Relaxed structures: P-3m1 MgCl2(0001) on R-3m Sb2Te3(0001)

4 cells of MgCl2(0001) on 3 of Sb2Te3(0001), with [2-1-10] along [10-10]; the film is strained by +2.6% and +2.6% in the plane and −1.5% along its normal. The learned potential PET-MAD placed the film on the substrate, for up to three pairs of terminations. DFT then relaxed up to 6 Å on each side of the interface, with the rest of the substrate held and the rest of the film rigid, and the same atoms of each slab alone.

The interface (32 Cl, 16 Mg, 18 Sb and 27 Te atoms), relaxed in r2SCAN+rVV10:
93
Lattice="0 7.4168 0 -6.4231 -3.7084 0 0 0 64.8" pbc="T T F"
Te -4.277 0 6.653
Te -6.418 3.709 6.653
Te -2.136 3.709 6.653
Sb -4.278 -2.469 8.344
Sb -6.419 1.239 8.344
Sb -2.137 1.239 8.344
Te -6.421 -1.234 10.316
Te -2.139 -1.234 10.316
Te -4.28 2.474 10.316
Sb -4.282 0 12.284
Sb 0 0 12.284
Sb -2.141 3.708 12.284
Te -4.282 -2.472 13.985
Te -2.141 1.236 13.985
Te 0 4.944 13.985
Te -2.141 -1.236 17.014
Te -4.282 2.472 17.014
Te 0 2.472 17.014
Sb -4.282 0 18.715
Sb 0 0 18.715
Sb -2.141 3.708 18.715
Te -4.282 -2.472 20.689
Te -2.141 1.236 20.689
Te 0 4.944 20.689
Sb -2.141 -1.236 22.663
Sb -4.282 2.472 22.663
Sb 0 2.472 22.663
Te -4.282 0 24.364
Te 0 0 24.364
Te -2.141 3.708 24.364
Te -4.282 -2.472 27.393
Te -2.141 1.236 27.393
Te 0 4.944 27.393
Sb -2.141 -1.236 29.094
Sb -4.282 2.472 29.094
Sb 0 2.472 29.094
Te -4.289 -0.004 31.07
Te -6.416 3.703 31.066
Te -2.142 3.716 31.066
Sb -4.285 -2.471 33.044
Sb -2.142 1.236 33.034
Sb -0.001 4.943 33.043
Te -2.145 -1.212 34.726
Te -4.264 2.458 34.723
Te -0.018 2.463 34.731
Cl -5.1 -0.53 38.25
Cl -1.907 1.313 38.235
Cl -5.131 3.179 38.264
Cl -1.897 5 38.261
Mg -6.188 -2.387 39.583
Mg -2.969 -0.542 39.58
Mg -6.184 1.313 39.594
Mg -2.976 3.163 39.587
Cl -4.041 1.315 40.924
Cl -0.829 3.162 40.926
Cl -4.043 5.025 40.921
Cl -0.839 6.879 40.924
Cl -5.114 -0.542 43.992
Cl -1.902 1.312 43.992
Cl -5.114 3.166 43.992
Cl -1.902 5.021 43.992
Mg -6.184 -2.397 45.323
Mg -2.973 -0.542 45.323
Mg -6.184 1.312 45.323
Mg -2.973 3.166 45.323
Cl -4.043 1.312 46.653
Cl -0.832 3.166 46.653
Cl -4.043 5.02 46.653
Cl -0.832 6.874 46.653
Cl -5.114 -0.542 49.746
Cl -1.902 1.312 49.746
Cl -5.114 3.166 49.746
Cl -1.902 5.021 49.746
Mg -6.184 -2.397 51.078
Mg -2.973 -0.542 51.078
Mg -6.184 1.312 51.078
Mg -2.973 3.166 51.078
Cl -4.043 1.312 52.408
Cl -0.832 3.166 52.408
Cl -4.043 5.02 52.408
Cl -0.832 6.874 52.408
Cl -5.119 -0.543 55.491
Cl -1.908 1.311 55.491
Cl -5.119 3.165 55.491
Cl -1.908 5.019 55.491
Mg -6.192 -2.399 56.821
Mg -2.98 -0.544 56.821
Mg -6.192 1.31 56.821
Mg -2.98 3.164 56.821
Cl -4.048 1.311 58.163
Cl -0.837 3.165 58.163
Cl -4.048 5.019 58.163
Cl -0.837 6.873 58.163

The strained slab of P-3m1 MgCl2(0001) alone (32 Cl and 16 Mg atoms), relaxed in r2SCAN+rVV10:
48
Lattice="0 7.4168 0 -6.4231 -3.7084 0 0 0 33.6" pbc="T T F"
Cl -5.114 -0.542 6.841
Cl -1.903 1.312 6.841
Cl -5.114 3.166 6.841
Cl -1.903 5.021 6.841
Mg -6.185 -2.395 8.183
Mg -2.974 -0.54 8.183
Mg -6.185 1.314 8.183
Mg -2.974 3.168 8.183
Cl -4.044 1.312 9.511
Cl -0.832 3.167 9.511
Cl -4.044 5.021 9.511
Cl -0.832 6.875 9.511
Cl -5.113 -0.544 12.588
Cl -1.902 1.31 12.588
Cl -5.113 3.165 12.588
Cl -1.902 5.019 12.588
Mg -6.183 -2.398 13.92
Mg -2.972 -0.544 13.92
Mg -6.183 1.31 13.92
Mg -2.972 3.164 13.92
Cl -4.043 1.31 15.25
Cl -0.831 3.164 15.25
Cl -4.043 5.018 15.25
Cl -0.831 6.872 15.25
Cl -5.113 -0.544 18.343
Cl -1.902 1.31 18.343
Cl -5.113 3.165 18.343
Cl -1.902 5.019 18.343
Mg -6.183 -2.398 19.675
Mg -2.972 -0.544 19.675
Mg -6.183 1.31 19.675
Mg -2.972 3.164 19.675
Cl -4.043 1.31 21.004
Cl -0.831 3.164 21.004
Cl -4.043 5.018 21.004
Cl -0.831 6.872 21.004
Cl -5.119 -0.545 24.087
Cl -1.907 1.309 24.087
Cl -5.119 3.163 24.087
Cl -1.907 5.017 24.087
Mg -6.191 -2.4 25.418
Mg -2.98 -0.546 25.418
Mg -6.191 1.308 25.418
Mg -2.98 3.162 25.418
Cl -4.048 1.309 26.759
Cl -0.836 3.163 26.759
Cl -4.048 5.018 26.759
Cl -0.836 6.872 26.759
